Relaxed surfaces of BaTe2Cs2 (P-3m1)

Miller indices refer to the conventional cell with roughly a = 5.5 Å, c = 8.8 Å. A slab's termination, or an adsorbate's site, needn't be the most stable one. Unless it was free, the lattice is the bulk crystal's, which may come from another functional.

A (0001) slab (2 Ba, 4 Cs and 4 Te atoms), relaxed in r2SCAN+rVV10:
10
Lattice="5.4771 0 0 -2.7385 4.7433 0 0 0 32.9618" pbc="T T F"
Cs 0 3.162 8.177
Te 2.739 1.581 9.954
Ba 0 0 11.745
Te 0 3.162 13.537
Cs 2.739 1.581 15.303
Cs 0 3.162 17.659
Te 2.739 1.581 19.425
Ba 0 0 21.217
Te 0 3.162 23.008
Cs 2.739 1.581 24.785

A (01-13) slab (6 Ba, 12 Cs and 12 Te atoms), relaxed in r2SCAN+rVV10:
30
Lattice="5.4771 0 0 -2.7385 17.0926 0 0 0 31.9365" pbc="T T F"
Cs 0 4.558 8.074
Te 2.739 2.314 8.96
Ba 0 0.267 9.701
Te 0 14.865 10.039
Cs 2.739 12.546 10.105
Cs 2.739 8.399 10.724
Te 0 6.194 11.429
Ba 2.739 3.966 12.094
Te 0 1.658 12.819
Cs 0 12.524 13.329
Cs 0 16.432 13.308
Te 2.739 10.221 13.892
Ba 0 7.933 14.66
Te 2.739 5.678 15.311
Cs 0 3.392 15.923
Cs 2.739 16.353 16.013
Te 0 14.066 16.625
Ba 2.739 11.811 17.277
Te 0 9.523 18.044
Cs 2.739 3.312 18.629
Cs 2.739 7.22 18.608
Te 0 0.993 19.118
Ba 0 15.778 19.843
Te 2.739 13.551 20.507
Cs 0 11.345 21.212
Cs 0 7.199 21.832
Te 2.739 4.879 21.898
Ba 0 2.385 22.236
Te 2.739 0.338 22.976
Cs 2.739 15.186 23.862

A (0001) slab (3 Ba, 6 Cs and 6 Te atoms), relaxed in r2SCAN+rVV10 with the first 5 atoms held:
15
Lattice="5.4771 0 0 -2.7385 4.7433 0 0 0 42.4312" pbc="T T F"
Cs 0 3.162 17.659
Te 2.739 1.581 19.426
Ba 0 0 21.216
Te 0 3.162 23.005
Cs 2.739 1.581 24.772
Cs 0 3.162 8.177
Te 2.739 1.581 9.954
Ba 0 0 11.745
Te 0 3.162 13.537
Cs 2.739 1.581 15.303
Cs 0 3.162 27.129
Te 2.739 1.581 28.894
Ba 0 0 30.686
Te 0 3.162 32.477
Cs 2.739 1.581 34.254
